Relaxed structures: C2/m Ga2O3(100) on P4/nmm ThOTe(001)

2 cells of Ga2O3(100) on 2 of ThOTe(001), with [010] along [110]; the film is strained by +0.6% and −3.9% in the plane and +2.0% along its normal. The learned potential PET-MAD placed the film on the substrate, for up to three pairs of terminations. DFT then relaxed up to 6 Å on each side of the interface, with the rest of the substrate held and the rest of the film rigid, and the same atoms of each slab alone.

The interface (32 Ga, 60 O, 12 Te and 12 Th atoms), relaxed in r2SCAN+rVV10:
116
Lattice="4.1307 4.1307 0 -4.1307 4.1307 0 0 0 60.48" pbc="T T F"
Te -2.068 4.131 7.166
Te 2.063 4.131 7.166
Th -0.004 2.065 8.717
Th -0.004 6.196 8.717
O 0 -0.001 9.958
O -2.066 2.066 9.959
O 2.065 2.066 9.959
O 0 4.13 9.958
Th -2.068 4.132 11.226
Th 2.063 4.132 11.226
Te 0 2.065 12.694
Te 0 6.196 12.694
Te -2.065 4.131 14.822
Te 2.065 4.131 14.822
Th 0 2.065 16.311
Th 0 6.196 16.311
O 0 0 17.591
O -2.065 2.065 17.591
O 2.065 2.065 17.591
O 0 4.131 17.591
Th -2.065 4.131 18.872
Th 2.065 4.131 18.872
Te 0 2.065 20.361
Te 0 6.196 20.361
Te -2.065 4.131 22.489
Te 2.065 4.131 22.489
Th 0.001 2.065 23.959
Th 0 6.196 23.974
O 0.001 0.005 25.237
O -2.059 2.066 25.237
O 2.061 2.065 25.236
O 0 4.125 25.237
Th -2.065 4.131 26.506
Th 2.066 4.131 26.496
Te 0.002 2.065 28.069
Te 0 6.197 28.076
O 1.949 2.202 31.092
O 0.141 4.012 31.071
O 4.003 4.257 31.093
O 2.194 6.065 31.072
Ga 0.005 2.071 31.305
Ga 2.07 4.135 31.368
Ga -3.09 3.095 31.969
Ga -1.021 5.164 31.968
O -2.046 4.12 33.074
O 0.019 6.186 33.081
O -0.017 2.092 33.219
O 2.048 4.158 33.249
Ga -1.017 1.039 34.307
Ga 1.036 3.092 34.307
Ga -2.114 4.188 35.027
Ga -0.05 6.255 35.03
O -2.161 2.172 35.229
O -4.016 4.027 35.162
O -0.1 4.234 35.229
O -1.952 6.09 35.161
O -1.972 4.055 37.066
O 0.094 6.12 37.066
O -0.1 2.159 37.156
Ga 0.053 4.07 37.246
O 1.965 4.224 37.156
Ga 2.119 6.136 37.246
Ga 1.036 1.036 38.061
Ga 3.102 3.101 38.061
O -2.104 2.106 39.189
O -4.1 4.107 39.156
O -0.038 4.171 39.189
O -2.034 6.173 39.156
Ga -1.046 3.114 40.284
Ga 1.019 5.179 40.284
Ga -0.063 0.078 41.098
Ga 2.003 2.143 41.098
O 0.092 1.99 41.188
O 2.157 4.055 41.188
O -2.167 4.227 41.278
O -0.102 6.292 41.278
O -4.041 4.059 43.124
O -1.976 6.124 43.124
O -0.105 4.228 43.214
O 1.961 6.294 43.214
Ga -2.016 4.074 43.304
Ga 0.049 6.14 43.304
Ga -1.033 1.04 44.119
Ga 1.032 3.105 44.119
O 0.027 2.046 45.214
O 2.092 4.112 45.214
O -2.108 4.175 45.246
O -0.042 6.24 45.246
Ga -3.116 3.118 46.342
Ga -1.05 5.183 46.342
O -1.978 1.994 47.246
Ga -0.067 2.147 47.156
O 0.088 4.059 47.246
Ga 1.999 4.213 47.156
O 1.959 2.165 47.336
O 4.025 4.231 47.336
O 0.083 1.989 49.172
O 2.149 4.055 49.172
O -2.194 4.264 49.24
O -0.128 6.329 49.24
Ga -4.097 4.101 49.391
Ga -2.031 6.167 49.391
Ga -1.056 3.126 50.093
Ga 1.009 5.191 50.093
O -2.061 2.066 51.168
O 0.005 4.131 51.168
O -0.032 0.036 51.347
O 2.033 2.101 51.347
Ga 1.006 1.062 52.465
Ga 3.072 3.127 52.465
Ga -2.087 2.087 53.064
Ga -0.021 4.153 53.064
O -1.955 4.022 53.337
O 0.11 6.088 53.337
O -0.156 2.222 53.357
O 1.909 4.287 53.357

The strained slab of C2/m Ga2O3(100) alone (32 Ga and 48 O atoms), relaxed in r2SCAN+rVV10:
80
Lattice="4.1307 4.1307 0 -4.1307 4.1307 0 0 0 35.84" pbc="T T F"
O -0.122 0.135 6.797
O -1.923 1.936 6.775
O 1.943 2.2 6.797
O 0.142 4.001 6.775
Ga 0.008 2.07 7.058
Ga 2.073 4.135 7.058
Ga -3.084 3.096 7.667
Ga -1.019 5.162 7.666
O -2.044 4.121 8.781
O 0.022 6.187 8.781
O -0.012 2.091 8.953
O 2.053 4.157 8.953
Ga -1.018 1.032 10.026
Ga 1.047 3.098 10.026
Ga -2.109 4.187 10.738
Ga -0.044 6.253 10.738
O -2.158 2.17 10.947
O -4.011 4.024 10.876
O -0.093 4.235 10.947
O -1.946 6.09 10.875
O -1.972 4.056 12.786
O 0.094 6.122 12.786
O -0.1 2.161 12.876
O 1.965 4.226 12.876
Ga 0.053 4.072 12.966
Ga 2.119 6.138 12.966
Ga 1.037 1.038 13.781
Ga 3.102 3.103 13.781
O -2.103 2.107 14.908
O -4.099 4.109 14.875
O -0.038 4.173 14.908
O -2.034 6.175 14.875
Ga -1.046 3.115 16.003
Ga 1.019 5.181 16.003
Ga -0.062 0.08 16.818
Ga 2.003 2.145 16.818
O 0.092 1.992 16.907
O 2.157 4.057 16.907
O -2.167 4.229 16.997
O -0.102 6.294 16.997
O -4.041 4.061 18.844
O -1.976 6.126 18.844
O -0.104 4.23 18.933
O 1.961 6.296 18.933
Ga -2.016 4.076 19.023
Ga 0.049 6.142 19.023
Ga -1.033 1.042 19.838
Ga 1.032 3.107 19.838
O 0.027 2.048 20.933
O 2.092 4.113 20.933
O -2.108 4.177 20.966
O -0.042 6.242 20.966
Ga -3.116 3.12 22.061
Ga -1.05 5.185 22.061
Ga -0.067 2.149 22.875
Ga 1.999 4.215 22.875
O -1.978 1.996 22.965
O 0.088 4.061 22.965
O 1.959 2.167 23.055
O 4.025 4.233 23.055
O 0.084 1.991 24.892
O 2.149 4.056 24.892
O -2.193 4.266 24.96
O -0.128 6.331 24.96
Ga -4.097 4.103 25.111
Ga -2.031 6.168 25.111
Ga -1.056 3.128 25.813
Ga 1.01 5.193 25.813
O -2.061 2.067 26.887
O 0.005 4.133 26.887
O -0.032 0.037 27.067
O 2.033 2.103 27.067
Ga 1.007 1.064 28.185
Ga 3.072 3.129 28.185
Ga -2.086 2.089 28.783
Ga -0.021 4.155 28.783
O -0.156 2.224 29.077
O -1.955 4.024 29.057
O 1.91 4.289 29.077
O 0.11 6.09 29.057
